Relaxed point defects in ScMnAl (Imma)

Each is one defect in a periodic cell, named by the atoms that it adds and removes. Nearby atoms may have rearranged, and its site needn't be the most stable one. Unless it was free, the lattice is the bulk crystal's, which may come from another functional.

One Sc vacancy (Al16Mn16Sc15), relaxed in r2SCAN:
47
Lattice="0 10.4757 0 5.3851 -5.2378 -7.4937 -5.3851 5.2378 -7.4937" pbc="T T T"
Mn 0 2.624 -14.978
Mn 0 5.241 -14.978
Mn 0 7.853 -14.978
Mn 0 10.47 -14.978
Al -1.336 6.547 -13.11
Al 1.336 6.547 -13.11
Sc 0 3.863 -12.144
Sc 0 9.231 -12.144
Mn -2.669 5.234 -11.23
Mn 2.669 5.234 -11.23
Mn -2.669 7.86 -11.23
Mn 2.669 7.86 -11.23
Sc 0 6.547 -10.281
Al 4.04 -1.302 -9.355
Al 4.04 3.921 -9.355
Al -4.04 9.173 -9.355
Al -4.04 14.396 -9.355
Al -1.357 3.973 -9.33
Al 1.357 3.973 -9.33
Al -1.357 9.121 -9.33
Al 1.357 9.121 -9.33
Sc 2.663 1.309 -8.464
Sc -2.663 11.785 -8.464
Sc -2.7 6.547 -8.448
Sc 2.7 6.547 -8.448
Mn 0 2.642 -7.468
Mn 0 5.256 -7.493
Mn 0 7.838 -7.493
Mn 0 10.453 -7.468
Sc 2.715 -1.302 -6.541
Sc -2.715 3.921 -6.54
Sc 2.715 3.921 -6.54
Sc -2.715 9.173 -6.541
Al -4.02 6.547 -5.66
Al 4.02 6.547 -5.66
Al 1.353 1.309 -5.62
Al -1.335 6.547 -5.621
Al 1.335 6.547 -5.621
Al -1.353 11.785 -5.62
Sc 0 3.926 -4.686
Sc 0 9.168 -4.686
Mn -2.661 7.858 -3.75
Mn 2.661 7.858 -3.75
Mn -2.662 5.236 -3.75
Mn 2.662 5.236 -3.75
Sc 0 1.309 -2.811
Sc 0 6.547 -2.781

One Mn vacancy (Al16Mn15Sc16, net moment 3.3 μB), relaxed in r2SCAN:
47
Lattice="0 10.4757 0 5.3851 -5.2378 -7.4937 -5.3851 5.2378 -7.4937" pbc="T T T"
Mn 0 2.617 -14.98
Al -1.343 1.326 -13.108
Al 1.343 1.326 -13.108
Al -1.349 6.549 -13.108
Al 1.349 6.549 -13.108
Sc 0 3.94 -12.171
Sc 0 9.157 -12.154
Sc 0 1.304 -10.296
Sc 0 6.55 -10.306
Al 1.344 -1.302 -9.369
Al -1.35 3.927 -9.361
Al 1.35 3.927 -9.361
Al -1.344 9.174 -9.369
Sc -2.6 6.57 -8.458
Sc 2.6 6.57 -8.458
Sc 2.696 1.319 -8.442
Sc -2.696 11.795 -8.442
Mn 0 0 -7.494
Mn 0 2.614 -7.496
Mn 0 5.238 -7.494
Mn 0 7.862 -7.492
Sc 2.696 -1.319 -6.545
Sc -2.6 3.905 -6.529
Sc 2.6 3.905 -6.529
Sc -2.696 9.156 -6.545
Al 1.344 1.302 -5.619
Al -1.35 6.549 -5.626
Al 1.35 6.549 -5.626
Al -1.344 11.778 -5.619
Sc 0 3.925 -4.682
Sc 0 9.172 -4.692
Mn -2.715 5.228 -3.777
Mn 2.715 5.228 -3.777
Mn 2.693 -2.619 -3.747
Mn 2.67 0.01 -3.716
Mn -2.693 2.619 -3.747
Mn 2.693 2.619 -3.747
Mn -2.693 7.857 -3.747
Mn -2.67 10.485 -3.716
Sc 0 1.319 -2.833
Sc 0 6.536 -2.816
Al -1.349 3.926 -1.879
Al 1.349 3.926 -1.879
Al -1.343 9.149 -1.879
Al 1.343 9.149 -1.879
Mn 0 5.238 0
Mn 0 7.858 -0.008

One Al vacancy (Al15Mn16Sc16), relaxed in r2SCAN:
47
Lattice="0 10.4757 0 5.3851 -5.2378 -7.4937 -5.3851 5.2378 -7.4937" pbc="T T T"
Al -1.323 1.309 -13.083
Sc -0.041 3.974 -12.171
Sc -0.042 9.12 -12.171
Mn 2.651 0.021 -11.278
Mn 2.653 2.6 -11.276
Mn 2.675 5.226 -11.254
Mn 2.675 7.867 -11.253
Mn -2.68 2.619 -11.24
Mn -2.68 10.476 -11.24
Sc 0.015 6.547 -10.296
Sc -0.059 1.309 -10.221
Al 1.342 -1.306 -9.364
Al -4.035 3.932 -9.371
Al -1.346 3.928 -9.367
Al 1.342 3.925 -9.364
Al -4.035 9.163 -9.371
Al -1.346 9.166 -9.367
Sc 2.681 1.31 -8.452
Sc -2.633 6.548 -8.514
Sc 2.694 6.547 -8.453
Sc -2.707 11.785 -8.439
Mn 0.002 -0.001 -7.488
Mn 0.002 2.619 -7.488
Mn -0.013 5.238 -7.494
Mn -5.345 5.256 -7.458
Mn -5.344 7.836 -7.456
Mn -0.013 7.857 -7.494
Mn -5.367 10.465 -7.481
Mn -5.368 13.107 -7.481
Sc -2.652 3.882 -6.564
Sc -2.651 9.212 -6.563
Sc 2.698 -1.311 -6.546
Sc 2.698 3.929 -6.546
Al -1.369 6.548 -5.651
Al -1.341 1.309 -5.613
Al 1.346 1.309 -5.62
Al 4.033 1.31 -5.627
Al 1.346 6.547 -5.62
Al -4.039 11.785 -5.62
Sc -0.005 3.929 -4.694
Sc -0.005 9.165 -4.695
Mn 2.691 -0.001 -3.753
Mn 2.691 2.619 -3.753
Sc 0.012 1.309 -2.788
Sc -0.002 6.548 -2.787
Al -1.346 3.928 -1.873
Al -1.346 9.166 -1.873
